Relaxed structures from a DFT study of Zn on Ga's site at the Ga core of the 90° Shockley partial in GaAs (F-43m)

They can include metastable forms and reference structures, such as a clean host or a free molecule. Learned potentials proposed many of the starting structures, and made any amorphous part.

The defect in the dipole's cell (As288Ga287Zn, charge +1), relaxed in r2SCAN:
576
Lattice="19.6274 -19.6999 0.0151 21.968 19.6999 -0.0305 0 0 16.0337" pbc="T T T"
As 20.439 -16.825 0.015
Ga 22.729 -15.995 0.018
As 15.68 -13.534 0.012
As 22.624 -13.538 0.011
Ga 18.002 -12.713 0.013
Ga 24.904 -12.675 0.004
As 10.979 -10.256 0.023
As 17.969 -10.253 0.007
Ga 20.288 -9.437 0.005
As 20.323 -6.977 0.001
Ga 22.64 -6.152 -0.002
Ga 29.503 -6.195 0.015
Ga 8.611 -6.105 0.02
As 29.561 -3.738 0.008
As 8.536 -3.641 0.022
Ga 3.824 -2.864 0.02
Ga 1.123 0.417 0.029
Ga 14.373 0.656 0.012
As 35.446 2.825 0.004
As 21.134 2.874 -0.013
Ga 23.469 3.715 -0.012
Ga 37.759 3.708 -0.01
As 30.599 6.105 0.03
As 16.685 6.178 -0.005
As 23.578 6.168 -0.007
Ga 18.991 6.983 -0.01
Ga 25.911 6.983 -0.001
Ga 32.938 6.955 0
As 12.133 9.418 -0.015
As 19.014 9.431 -0.002
As 25.949 9.444 -0.003
Ga 14.427 10.211 0.022
Ga 21.315 10.263 -0.009
Ga 28.277 10.269 0.011
As 21.282 12.718 -0.011
As 28.259 12.736 -0.004
Ga 16.688 13.466 -0.012
Ga 23.587 13.545 -0.012
As 23.484 16.001 -0.019
Ga 18.852 16.799 -0.02
As 3.473 -0.413 0.092
Ga 8.084 0.417 0.072
Ga 30.585 3.621 0.083
As 14.404 12.648 0.065
Ga 31.872 -3.013 0.213
As 32.431 -0.624 0.723
As 34.725 -0.616 1.742
Zn 11.072 0.657 1.753
As 12.207 -3.593 1.873
As 28.789 -0.472 1.944
Ga 24.325 0.432 1.925
As 16.986 -16.818 2.013
Ga 19.291 -15.986 2.019
As 19.171 -13.535 2.014
As 26.044 -13.502 1.993
Ga 14.471 -12.75 2.018
Ga 21.476 -12.715 2.012
As 14.465 -10.268 2.011
As 21.439 -10.26 2.006
As 28.299 -10.24 1.989
Ga 30.611 -9.501 1.999
Ga 9.813 -9.398 2.032
Ga 16.8 -9.441 2.014
Ga 23.739 -9.431 2.006
As 30.604 -7.074 2.004
As 16.839 -6.972 2.016
As 23.767 -6.978 2
As 9.822 -6.907 2.022
Ga 19.176 -6.159 2.005
Ga 26.07 -6.167 1.997
Ga 12.168 -6.074 1.954
As 5.043 -3.661 2.031
As 19.303 -3.696 2.007
As 26.164 -3.711 1.992
Ga 35.107 -3.034 2.006
Ga 14.625 -2.871 1.959
Ga 21.641 -2.86 1.993
Ga 28.469 -2.928 2.008
As 15.064 -0.421 2.038
As 21.968 -0.411 1.975
Ga 17.43 0.422 1.99
Ga 39.28 0.431 1.973
As 4.247 2.873 2.006
As 17.683 2.871 1.991
As 24.63 2.877 1.98
As 10.89 3.027 1.952
Ga 34.156 3.572 2.008
Ga 20.005 3.701 1.989
Ga 27.006 3.674 1.993
Ga 6.497 3.757 1.974
Ga 13.158 3.796 2.028
As 27.084 6.141 1.997
As 34.1 6.072 1.995
As 13.255 6.221 1.996
As 20.115 6.154 1.996
Ga 29.433 6.943 2.04
Ga 8.692 7.033 1.954
Ga 15.558 6.981 2.008
Ga 22.429 6.99 1.996
As 15.574 9.417 2.021
As 22.469 9.448 1.998
As 29.459 9.429 2.015
Ga 17.866 10.239 2.004
Ga 24.786 10.276 1.999
As 17.831 12.686 2.004
As 24.767 12.737 1.995
Ga 20.117 13.523 1.994
Ga 27.087 13.576 2.003
As 20.009 15.977 1.983
Ga 22.291 16.816 1.982
As 21.969 19.272 1.988
Ga 32.89 -6.299 2.112
Ga 7.367 -2.781 2.066
Ga 4.696 0.43 2.066
As 31.707 2.773 2.136
As 32.855 -3.869 2.237
As 7.107 -0.319 2.201
Ga 31.034 0.399 2.45
As 11.716 -0.414 3.793
As 38.082 -0.43 3.915
Ga 27.644 0.409 3.897
Ga 35.698 0.415 3.88
As 20.444 -16.825 4.02
Ga 22.734 -15.995 4.027
As 15.677 -13.546 4.016
As 22.618 -13.545 4.017
Ga 18 -12.723 4.015
Ga 24.906 -12.718 4.012
As 10.979 -10.267 4.028
As 17.971 -10.263 4.012
As 24.862 -10.272 4.008
Ga 27.153 -9.466 3.999
Ga 13.304 -9.399 4.008
Ga 20.289 -9.444 4.009
As 20.327 -6.985 4.004
As 27.154 -7.034 4.002
As 13.32 -6.911 3.99
Ga 29.465 -6.329 4.008
Ga 22.639 -6.154 4.001
Ga 15.673 -6.117 4.012
Ga 8.668 -6.017 4.035
As 29.459 -3.914 3.997
As 36.239 -3.767 4.029
As 22.758 -3.698 3.994
As 15.761 -3.642 4.013
As 8.688 -3.511 4.046
Ga 3.794 -2.874 4.021
Ga 18.145 -2.858 3.999
Ga 25.072 -2.871 3.991
Ga 11.166 -2.803 3.956
As 3.47 -0.417 4.015
As 18.467 -0.408 4.033
As 25.344 -0.418 3.964
Ga 1.145 0.421 3.994
Ga 20.838 0.425 3.99
As 28.145 2.832 4.02
As 14.272 2.879 3.982
As 21.136 2.873 3.989
As 35.417 2.857 3.996
As 7.562 3.008 4.014
Ga 16.573 3.693 4.003
Ga 23.475 3.706 3.985
Ga 37.757 3.696 3.979
Ga 9.818 3.875 3.976
As 16.672 6.143 4.008
As 23.587 6.166 3.994
As 9.823 6.288 3.969
Ga 32.939 6.94 4.009
Ga 12.126 7.025 4.001
Ga 18.975 6.965 4.001
Ga 25.92 6.988 3.998
As 19.008 9.416 4.003
As 12.127 9.451 4.005
As 25.965 9.457 3.999
Ga 14.436 10.2 4.034
Ga 21.307 10.254 4.002
Ga 28.297 10.297 4.011
As 21.274 12.708 3.998
As 28.302 12.78 4.003
Ga 16.689 13.484 4.016
Ga 23.576 13.535 3.996
As 23.464 15.989 3.988
Ga 18.855 16.818 3.98
Ga 13.982 0.432 4.073
Ga 30.569 3.612 4.131
As 30.593 6.097 4.072
As 14.422 12.627 4.075
Ga 31.669 -3.04 4.24
Ga 8.083 0.624 4.331
As 31.154 -0.636 4.768
Ga 10.292 0.607 5.438
As 28.85 -0.618 5.756
As 34.782 -0.479 5.928
Ga 39.26 0.418 5.929
As 10.921 2.947 5.925
As 16.962 -16.827 6.017
Ga 19.274 -16 6.022
As 19.161 -13.545 6.022
As 26.035 -13.496 6.035
Ga 14.509 -12.708 6.021
Ga 21.468 -12.725 6.022
As 21.43 -10.269 6.016
As 14.485 -10.241 6.008
As 28.298 -10.233 6.01
Ga 30.605 -9.477 6.027
Ga 9.814 -9.403 6.033
Ga 16.814 -9.428 6.011
Ga 23.73 -9.442 6.009
As 16.851 -6.966 6
As 23.753 -6.992 6.008
As 30.602 -7.047 6.035
As 9.825 -6.913 6.035
Ga 19.184 -6.154 6.003
Ga 26.056 -6.195 6.007
Ga 12.173 -6.078 6.022
As 4.998 -3.702 6.021
As 19.308 -3.696 5.991
As 26.125 -3.75 6.004
As 12.226 -3.596 6.03
Ga 28.425 -3.023 5.981
Ga 21.645 -2.862 5.995
Ga 35.082 -2.943 6.017
Ga 7.3 -2.815 6.028
Ga 14.627 -2.793 6.049
As 21.963 -0.413 5.988
Ga 24.29 0.443 5.979
As 4.224 2.877 6.026
As 17.689 2.865 6.004
As 24.609 2.886 5.998
Ga 13.206 3.736 5.991
Ga 20.007 3.693 5.996
Ga 26.969 3.701 5.995
Ga 34.236 3.688 6.038
Ga 6.482 3.763 6.037
As 20.117 6.15 6.003
As 34.154 6.15 6.012
As 13.249 6.179 5.99
As 27.071 6.16 6.01
Ga 8.688 7.036 5.987
Ga 15.548 6.968 6.016
Ga 22.43 6.98 5.999
Ga 29.417 6.97 6.048
As 15.572 9.407 6.035
As 22.466 9.436 6.003
As 29.453 9.446 6.023
Ga 17.867 10.225 6.008
Ga 24.781 10.258 6.004
As 17.84 12.67 6.007
As 24.75 12.716 6
Ga 20.119 13.532 6
Ga 27.065 13.544 6.001
As 20.01 15.989 5.989
Ga 22.294 16.826 5.991
As 21.989 19.286 5.966
Ga 32.898 -6.286 6.089
As 6.746 -0.404 6.113
Ga 4.468 0.414 6.069
Ga 17.313 0.422 6.055
As 32.868 -3.853 6.17
As 14.927 -0.338 6.176
As 31.907 2.824 6.15
Ga 32.554 0.444 6.458
As 10.168 -0.396 7.705
Ga 10.808 -2.785 7.927
As 25.499 -0.415 7.921
Ga 27.895 0.423 7.889
Ga 35.938 0.39 7.884
Ga 9.858 3.786 7.944
As 20.426 -16.828 8.033
Ga 22.714 -15.995 8.036
As 15.681 -13.536 8.029
As 22.617 -13.538 8.029
Ga 18.002 -12.715 8.028
Ga 24.896 -12.673 8.024
As 10.98 -10.258 8.04
As 17.97 -10.254 8.02
As 24.873 -10.229 8.018
Ga 13.315 -9.429 8.019
Ga 20.288 -9.437 8.019
Ga 27.171 -9.417 8.011
As 13.357 -6.958 7.999
As 20.323 -6.977 8.012
As 27.196 -6.973 8.016
Ga 22.639 -6.15 8.011
Ga 29.503 -6.194 8.032
Ga 8.593 -6.123 8.038
Ga 15.703 -6.149 8.01
As 36.231 -3.792 8.004
As 8.5 -3.667 8.043
As 15.831 -3.691 7.997
As 22.76 -3.689 8.003
As 29.562 -3.737 8.025
Ga 3.811 -2.867 8.038
Ga 18.189 -2.872 8.003
Ga 25.079 -2.856 8.001
As 18.537 -0.427 7.989
As 38.237 -0.435 7.97
Ga 1.108 0.415 8.046
Ga 20.855 0.426 7.982
As 35.447 2.825 8.021
As 7.62 2.882 8.012
As 21.138 2.874 8.001
As 28.18 2.861 7.977
As 14.356 3.005 8.002
Ga 23.469 3.713 8.002
Ga 37.76 3.707 8.007
Ga 16.636 3.76 8.006
As 30.598 6.105 8.046
As 9.829 6.219 7.971
As 16.708 6.192 8.016
As 23.578 6.166 8.009
Ga 12.126 6.993 7.992
Ga 19.002 6.997 8.009
Ga 25.909 6.979 8.015
Ga 32.937 6.954 8.017
As 12.129 9.421 8.002
As 19.022 9.442 8.015
As 25.944 9.438 8.014
Ga 14.426 10.212 8.039
Ga 21.319 10.268 8.008
Ga 28.271 10.259 8.028
As 21.281 12.722 8.006
As 28.245 12.722 8.014
Ga 16.689 13.467 8.005
Ga 23.584 13.544 8.006
As 23.475 15.998 7.998
Ga 18.854 16.8 7.997
As 3.448 -0.417 8.109
Ga 7.881 0.4 8.106
Ga 30.584 3.62 8.099
As 14.404 12.649 8.082
Ga 31.873 -3.012 8.23
Ga 13.87 0.623 8.257
As 32.432 -0.624 8.74
Ga 11.639 0.621 9.331
As 34.727 -0.615 9.759
As 12.242 -3.575 9.873
Ga 24.334 0.433 9.935
As 10.963 2.942 9.923
As 16.984 -16.819 10.033
Ga 19.288 -15.987 10.039
As 19.169 -13.535 10.032
As 26.038 -13.502 10.011
Ga 14.472 -12.753 10.035
Ga 21.473 -12.714 10.031
As 14.468 -10.272 10.028
As 21.436 -10.258 10.023
As 28.297 -10.243 10.005
Ga 30.608 -9.499 10.015
Ga 9.817 -9.394 10.048
Ga 16.803 -9.445 10.026
Ga 23.736 -9.428 10.024
As 30.603 -7.073 10.021
As 16.845 -6.977 10.022
As 23.765 -6.975 10.017
As 9.829 -6.902 10.035
Ga 19.18 -6.16 10.019
Ga 26.067 -6.161 10.015
Ga 12.178 -6.06 9.963
As 5.026 -3.672 10.049
As 19.31 -3.699 10.014
As 26.16 -3.706 10.008
Ga 35.108 -3.034 10.024
Ga 21.646 -2.858 10.006
Ga 28.467 -2.927 10.024
Ga 14.68 -2.818 9.977
As 28.785 -0.47 9.959
As 15.221 -0.406 10.018
As 21.985 -0.41 9.975
Ga 17.506 0.417 10.013
Ga 39.284 0.43 9.997
As 4.231 2.871 10.023
As 17.717 2.872 10.005
As 24.633 2.879 9.996
Ga 34.156 3.571 10.025
Ga 20.02 3.705 10.009
Ga 27.007 3.675 10.01
Ga 6.48 3.756 9.985
Ga 13.201 3.835 9.97
As 27.085 6.143 10.014
As 34.1 6.071 10.013
As 13.266 6.249 10.013
As 20.126 6.158 10.012
Ga 8.689 7.029 9.964
Ga 15.57 6.994 10.018
Ga 22.434 6.993 10.014
As 15.58 9.427 10.038
As 22.471 9.449 10.015
As 29.462 9.431 10.032
Ga 17.87 10.246 10.02
Ga 24.786 10.274 10.017
As 17.833 12.692 10.021
As 24.761 12.733 10.013
Ga 20.119 13.527 10.012
Ga 27.079 13.568 10.021
As 20.01 15.979 10.002
Ga 22.291 16.818 10.003
As 21.974 19.275 10.019
Ga 32.889 -6.298 10.129
Ga 7.345 -2.796 10.089
Ga 4.641 0.424 10.101
Ga 29.435 6.945 10.057
As 7.019 -0.345 10.247
As 31.706 2.773 10.152
As 32.855 -3.868 10.254
Ga 31.031 0.4 10.466
As 11.771 -0.359 11.648
Ga 11.196 -2.756 11.931
As 38.081 -0.43 11.936
Ga 27.643 0.41 11.915
Ga 35.697 0.415 11.898
Ga 9.835 3.827 11.936
As 20.444 -16.825 12.043
Ga 22.733 -15.995 12.047
As 15.676 -13.547 12.035
As 22.617 -13.544 12.036
Ga 17.999 -12.722 12.034
Ga 24.904 -12.717 12.029
As 10.98 -10.266 12.045
As 17.971 -10.263 12.029
As 24.861 -10.27 12.024
Ga 27.152 -9.463 12.012
Ga 13.305 -9.399 12.022
Ga 20.288 -9.443 12.027
As 20.326 -6.984 12.022
As 27.153 -7.032 12.018
As 13.326 -6.911 11.998
Ga 29.464 -6.328 12.025
Ga 22.638 -6.151 12.02
Ga 15.685 -6.134 12.021
Ga 8.677 -6.005 12.045
As 29.457 -3.913 12.013
As 36.239 -3.766 12.048
As 15.791 -3.668 12.014
As 22.757 -3.694 12.012
Ga 3.795 -2.875 12.045
Ga 18.172 -2.867 12.017
Ga 25.071 -2.867 12.01
As 18.569 -0.423 12.03
As 25.342 -0.415 11.983
Ga 1.148 0.422 12.033
Ga 14.062 0.421 11.973
Ga 20.905 0.426 12.012
As 28.145 2.833 12.037
As 14.288 2.882 11.951
As 21.152 2.878 12.011
As 35.416 2.856 12.014
As 7.566 2.995 12.011
Ga 16.583 3.697 11.997
Ga 23.485 3.711 12.006
Ga 37.756 3.696 11.999
As 16.68 6.147 12.018
As 23.593 6.17 12.013
As 9.834 6.254 11.957
Ga 32.939 6.941 12.026
Ga 12.124 7.031 12.009
Ga 18.981 6.969 12.014
Ga 25.925 6.993 12.016
As 19.011 9.419 12.019
As 12.124 9.454 12.022
As 25.969 9.461 12.017
Ga 14.435 10.2 12.049
Ga 21.309 10.256 12.019
Ga 28.301 10.302 12.027
As 21.275 12.71 12.016
As 28.31 12.787 12.018
Ga 16.689 13.484 12.033
Ga 23.577 13.536 12.015
As 23.465 15.99 12.008
Ga 18.855 16.818 11.999
As 8.709 -3.496 12.051
As 3.475 -0.418 12.074
Ga 30.568 3.613 12.148
As 30.594 6.098 12.089
As 14.421 12.628 12.092
Ga 31.668 -3.04 12.257
Ga 8.078 0.607 12.315
As 31.151 -0.636 12.784
Ga 10.334 0.639 13.322
As 28.848 -0.618 13.774
As 34.778 -0.48 13.944
As 10.906 2.964 13.927
Ga 13.183 3.74 13.921
As 16.963 -16.826 14.037
Ga 19.276 -15.998 14.043
As 19.161 -13.543 14.042
As 26.042 -13.498 14.046
Ga 14.508 -12.707 14.038
Ga 21.468 -12.724 14.041
As 21.43 -10.268 14.034
As 14.484 -10.239 14.025
As 28.301 -10.24 14.015
Ga 30.606 -9.477 14.045
Ga 9.817 -9.397 14.049
Ga 16.815 -9.432 14.031
Ga 23.729 -9.441 14.027
As 16.853 -6.971 14.02
As 23.752 -6.991 14.026
As 9.83 -6.905 14.047
Ga 19.186 -6.159 14.025
Ga 26.055 -6.195 14.024
Ga 12.177 -6.07 14.022
As 5.017 -3.693 14.038
As 19.316 -3.7 14.017
As 26.123 -3.749 14.022
As 12.23 -3.582 14.021
Ga 28.423 -3.022 13.999
Ga 14.645 -2.874 14.047
Ga 21.652 -2.862 14.019
Ga 35.08 -2.943 14.034
Ga 7.329 -2.813 14.041
As 15.063 -0.421 14.025
As 21.981 -0.414 14.027
Ga 17.441 0.424 14.021
Ga 24.303 0.444 14.01
Ga 39.257 0.419 13.951
As 4.244 2.88 14.04
As 17.689 2.873 14.012
As 24.615 2.888 14.02
Ga 20.014 3.699 14.013
Ga 26.974 3.703 14.015
Ga 6.503 3.762 14.043
As 13.248 6.18 13.999
As 20.119 6.154 14.018
As 27.074 6.163 14.028
As 34.153 6.151 14.029
Ga 8.696 7.027 13.976
Ga 15.547 6.968 14.019
Ga 22.434 6.984 14.017
As 22.469 9.44 14.021
As 29.456 9.451 14.04
Ga 17.867 10.224 14.023
Ga 24.786 10.263 14.021
As 17.84 12.669 14.025
As 24.758 12.722 14.017
Ga 20.119 13.531 14.018
Ga 27.076 13.552 14.017
As 20.011 15.988 14.007
Ga 22.295 16.826 14.011
As 21.984 19.285 13.994
As 30.602 -7.048 14.052
Ga 32.897 -6.287 14.106
Ga 4.529 0.423 14.108
Ga 34.235 3.689 14.055
Ga 29.419 6.974 14.065
As 15.571 9.406 14.05
As 32.867 -3.853 14.186
As 6.833 -0.396 14.168
As 31.907 2.825 14.167
Ga 32.551 0.444 14.474
As 10.505 -0.316 15.671
Ga 10.848 -2.746 15.938
As 25.503 -0.417 15.949
Ga 27.898 0.422 15.91
Ga 35.933 0.391 15.9
As 24.876 -10.232 16.033
Ga 13.313 -9.425 16.034
Ga 27.176 -9.425 16.021
As 13.35 -6.951 16.012
As 27.198 -6.979 16.029
Ga 15.7 -6.161 16.031
As 36.23 -3.793 16.02
As 15.829 -3.7 16.026
As 22.762 -3.691 16.027
Ga 18.19 -2.878 16.025
Ga 25.081 -2.858 16.021
As 18.525 -0.43 16.026
As 38.229 -0.437 15.986
Ga 20.853 0.426 16.015
As 7.637 2.883 16.025
As 28.182 2.86 15.996
As 14.264 3.036 16.007
Ga 16.616 3.742 16.018
Ga 9.85 3.826 15.956
As 9.828 6.247 15.978
Ga 12.13 6.989 16.007
